Relaxed structures: Cmcm SnSe(010) on P63/mmc Na3P(0001)

6 cells of SnSe(010) on 5 of Na3P(0001), with [001] along [1-100]; the film is strained by +0.3% and −4.1% in the plane and +1.0% along its normal. The learned potential PET-MAD placed the film on the substrate, for up to three pairs of terminations. DFT then relaxed up to 6 Å on each side of the interface, with the rest of the substrate held and the rest of the film rigid, and the same atoms of each slab alone.

The interface (90 Na, 30 P, 48 Se and 48 Sn atoms), relaxed in r2SCAN+rVV10:
216
Lattice="0 8.4854 0 -12.2477 -4.2427 0 0 0 61.44" pbc="T T F"
Na -9.797 -2.825 6.753
Na -7.347 1.418 6.753
Na -2.448 1.418 6.753
Na -4.898 5.66 6.753
Na 0.001 5.66 6.753
P -7.35 -1.414 8.171
Na -9.797 0 8.238
Na -4.899 0 8.238
Na 0.001 0 8.238
P -9.8 2.829 8.171
P -4.901 2.829 8.171
P -0.002 2.829 8.171
Na -7.348 4.243 8.238
Na -2.449 4.243 8.238
P -2.451 7.072 8.171
Na -9.805 -2.831 9.684
Na -7.356 1.411 9.684
Na -2.457 1.411 9.684
Na -4.906 5.654 9.684
Na -0.007 5.654 9.684
Na -7.36 -1.415 11.074
Na -9.81 2.828 11.074
Na -4.911 2.828 11.074
Na -0.012 2.828 11.074
Na -2.461 7.071 11.074
P -9.798 -2.829 12.548
Na -9.798 0 12.548
Na -4.899 0 12.548
Na 0 0 12.548
P -7.349 1.414 12.548
P -2.45 1.414 12.548
Na -7.349 4.243 12.548
Na -2.45 4.243 12.548
P -4.899 5.657 12.548
P 0 5.657 12.548
Na -7.349 -1.414 14.019
Na -9.798 2.829 14.019
Na -4.899 2.829 14.019
Na 0 2.829 14.019
Na -2.45 7.071 14.019
Na -9.798 -2.829 15.444
Na -7.349 1.414 15.444
Na -2.45 1.414 15.444
Na -4.899 5.657 15.444
Na 0 5.657 15.444
P -7.349 -1.414 16.915
Na -9.798 0 16.915
Na -4.899 0 16.915
Na 0 0 16.915
P -9.798 2.829 16.915
P -4.899 2.829 16.915
P 0 2.829 16.915
Na -7.349 4.243 16.915
Na -2.45 4.243 16.915
P -2.45 7.071 16.915
Na -9.798 -2.829 18.386
Na -7.349 1.414 18.386
Na -2.45 1.414 18.386
Na -4.899 5.657 18.386
Na 0 5.657 18.386
Na -7.349 -1.414 19.811
Na -9.798 2.829 19.811
Na -4.899 2.829 19.811
Na 0 2.829 19.811
Na -2.45 7.071 19.811
P -9.798 -2.829 21.282
Na -9.798 0 21.282
Na -4.899 0 21.282
Na 0 0 21.282
P -7.349 1.414 21.282
P -2.45 1.414 21.282
Na -7.349 4.243 21.282
Na -2.45 4.243 21.282
P -4.899 5.657 21.282
P 0 5.657 21.282
Na -7.349 -1.414 22.753
Na -9.798 2.829 22.753
Na -4.899 2.829 22.753
Na 0 2.829 22.753
Na -2.45 7.071 22.753
Na -9.798 -2.829 24.178
Na -7.349 1.414 24.178
Na -2.45 1.414 24.178
Na -4.899 5.657 24.178
Na 0 5.657 24.178
P -7.349 -1.414 25.65
Na -9.798 0 25.65
Na -4.899 0 25.65
Na 0 0 25.65
P -9.798 2.829 25.65
P -4.899 2.829 25.65
P 0 2.829 25.65
Na -7.349 4.243 25.65
Na -2.45 4.243 25.65
P -2.45 7.071 25.65
Na -9.727 -2.687 27.139
Na -7.464 1.552 27.093
Na -0.072 5.531 27.094
Na -4.831 5.575 27.103
Na -2.432 1.339 27.152
Na -6.929 -1.078 28.505
Na -10.224 2.996 28.526
Na -4.873 2.67 28.631
Na -0.016 2.715 28.63
Na -2.439 6.957 28.571
Na -7.413 4.391 29.313
Na -9.717 0.144 29.796
P -7.272 1.534 29.909
P -0.096 5.579 29.908
P -4.938 5.716 29.937
P -9.878 -2.817 30.002
Na -2.533 4.156 30.338
P -2.41 1.311 30.39
Na -5 0.057 30.745
Na -12.158 4.082 30.74
Na -7.661 -1.65 31.422
Na -9.177 3.031 31.432
Na -2.593 6.927 31.409
Na -11.834 -1.098 31.47
Na -5.57 3.38 31.542
Sn -2.248 1.441 33.013
Sn -10.248 -2.948 33.839
Sn -10.401 1.358 33.814
Se -4.123 -0.576 33.935
Sn -6.285 1.285 33.859
Sn -6.052 5.669 33.915
Se -0.087 7.874 33.897
Sn -2.042 5.468 33.952
Se -8.256 -0.607 34.112
Se -4.121 3.612 34.096
Se -8.183 3.672 34.089
Se -0.054 3.624 34.212
Se -10.276 1.584 36.495
Se -10.257 -2.732 36.589
Se -6.189 1.511 36.552
Se -6.142 5.83 36.59
Se -2.097 5.777 36.582
Se -2.085 1.539 36.68
Sn -0.102 7.814 36.7
Sn -4.07 -0.673 36.767
Sn -8.219 -0.773 36.886
Sn -4.09 3.388 36.881
Sn -8.249 3.47 36.866
Sn -0.091 3.386 36.988
Sn -8.219 -2.77 39.746
Sn -8.219 1.472 39.746
Sn -4.136 1.472 39.746
Sn -0.054 1.472 39.746
Sn -4.136 5.715 39.746
Sn -0.054 5.715 39.746
Se -10.259 -0.647 40.042
Se -6.177 -0.647 40.042
Se -2.094 -0.647 40.042
Se -10.259 3.595 40.042
Se -6.177 3.595 40.042
Se -2.094 3.595 40.042
Se -8.219 -2.769 42.477
Se -8.219 1.474 42.477
Se -4.136 1.474 42.477
Se -0.054 1.474 42.477
Se -4.136 5.716 42.477
Se -0.054 5.716 42.477
Sn -10.262 -0.65 42.772
Sn -6.18 -0.65 42.772
Sn -2.097 -0.65 42.772
Sn -10.262 3.593 42.772
Sn -6.18 3.593 42.772
Sn -2.097 3.593 42.772
Sn -10.26 -2.77 45.671
Sn -10.26 1.472 45.671
Sn -6.178 1.472 45.671
Sn -2.095 1.472 45.671
Sn -6.178 5.715 45.671
Sn -2.095 5.715 45.671
Se -8.218 -0.647 45.967
Se -4.135 -0.647 45.967
Se -8.218 3.595 45.967
Se -4.135 3.595 45.967
Se -0.053 3.595 45.967
Se -0.053 7.838 45.967
Se -10.26 -2.769 48.403
Se -10.26 1.474 48.403
Se -6.177 1.474 48.403
Se -2.095 1.474 48.403
Se -6.177 5.716 48.403
Se -2.095 5.717 48.403
Sn -8.221 -0.65 48.697
Sn -4.139 -0.65 48.697
Sn -8.221 3.593 48.697
Sn -4.139 3.593 48.697
Sn -0.056 3.593 48.697
Sn -0.056 7.836 48.697
Sn -8.261 -2.799 51.638
Sn -8.261 1.444 51.638
Sn -4.178 1.444 51.638
Sn -0.096 1.444 51.638
Sn -4.178 5.687 51.638
Sn -0.096 5.687 51.638
Se -10.276 -0.651 51.925
Se -6.193 -0.651 51.925
Se -2.111 -0.651 51.925
Se -10.276 3.591 51.925
Se -6.193 3.591 51.925
Se -2.111 3.591 51.925
Se -8.229 -2.775 54.351
Se -8.229 1.468 54.351
Se -4.147 1.468 54.351
Se -0.064 1.468 54.351
Se -4.147 5.711 54.351
Se -0.064 5.711 54.351
Sn -10.279 -0.663 54.643
Sn -6.197 -0.663 54.643
Sn -2.114 -0.663 54.643
Sn -10.279 3.579 54.643
Sn -6.197 3.58 54.643
Sn -2.114 3.58 54.643

The strained slab of Cmcm SnSe(010) alone (48 Se and 48 Sn atoms), relaxed in r2SCAN+rVV10:
96
Lattice="0 8.4854 0 -12.2477 -4.2427 0 0 0 34.56" pbc="T T F"
Sn -10.259 -2.864 6.84
Sn -10.259 1.379 6.84
Sn -6.176 1.379 6.84
Sn -2.094 1.379 6.838
Sn -6.176 5.622 6.84
Sn -2.094 5.622 6.839
Se -8.214 -0.55 7.19
Se -4.131 -0.55 7.189
Se -8.214 3.692 7.189
Se -4.132 3.692 7.189
Se -0.049 3.693 7.189
Se -0.049 7.935 7.19
Se -10.255 -2.665 9.547
Se -10.254 1.579 9.545
Se -6.172 1.578 9.546
Se -2.09 1.579 9.544
Se -6.173 5.821 9.545
Se -2.089 5.821 9.545
Sn -8.216 -0.719 9.9
Sn -4.134 -0.72 9.899
Sn -8.216 3.524 9.9
Sn -4.134 3.524 9.9
Sn -0.051 3.523 9.9
Sn -0.051 7.766 9.9
Sn -8.213 -2.452 12.834
Sn -8.213 1.79 12.834
Sn -4.131 1.79 12.834
Sn -0.048 1.79 12.834
Sn -4.131 6.033 12.834
Sn -0.048 6.033 12.834
Se -10.253 -0.329 13.13
Se -6.171 -0.329 13.13
Se -2.088 -0.329 13.13
Se -10.253 3.913 13.13
Se -6.171 3.913 13.13
Se -2.088 3.913 13.13
Se -8.213 -2.451 15.565
Se -8.213 1.792 15.565
Se -4.13 1.792 15.565
Se -0.048 1.792 15.565
Se -4.13 6.034 15.565
Se -0.048 6.034 15.565
Sn -10.257 -0.332 15.859
Sn -6.174 -0.332 15.859
Sn -2.092 -0.332 15.859
Sn -10.257 3.911 15.859
Sn -6.174 3.911 15.859
Sn -2.092 3.911 15.859
Sn -10.254 -2.452 18.759
Sn -10.254 1.79 18.759
Sn -6.172 1.79 18.759
Sn -2.089 1.79 18.759
Sn -6.172 6.033 18.759
Sn -2.089 6.033 18.759
Se -8.212 -0.329 19.055
Se -4.13 -0.329 19.055
Se -8.212 3.913 19.055
Se -4.13 3.913 19.055
Se -0.047 3.913 19.055
Se -0.047 8.156 19.055
Se -10.254 -2.451 21.49
Se -10.254 1.792 21.49
Se -6.172 1.792 21.49
Se -2.089 1.792 21.49
Se -6.172 6.034 21.49
Se -2.089 6.034 21.49
Sn -8.215 -0.332 21.785
Sn -4.133 -0.332 21.785
Sn -8.215 3.911 21.785
Sn -4.133 3.911 21.785
Sn -0.05 3.911 21.785
Sn -0.05 8.154 21.785
Sn -8.255 -2.481 24.725
Sn -8.255 1.762 24.725
Sn -4.173 1.762 24.725
Sn -0.09 1.762 24.725
Sn -4.173 6.005 24.725
Sn -0.09 6.005 24.725
Se -10.27 -0.334 25.013
Se -6.187 -0.333 25.013
Se -2.105 -0.334 25.013
Se -10.27 3.909 25.013
Se -6.187 3.909 25.013
Se -2.105 3.909 25.013
Se -8.224 -2.457 27.439
Se -8.224 1.786 27.439
Se -4.141 1.786 27.439
Se -0.059 1.786 27.439
Se -4.141 6.028 27.439
Se -0.059 6.029 27.439
Sn -10.273 -0.345 27.73
Sn -6.191 -0.345 27.73
Sn -2.108 -0.345 27.73
Sn -10.273 3.897 27.73
Sn -6.191 3.897 27.73
Sn -2.108 3.897 27.73
